Relaxed crystal structures

Co2(CN2)3 (R-3c), relaxed in r2SCAN:
{"group": "R-3c", "cell": {"a": 5.209, "c": 27.187}, "sites": [["Co", "12c", 0, 0, 0.1651], ["C", "18e", 0.3225, 0, 0.25], ["N", "36f", -0.004, 0.3727, 0.961]]}
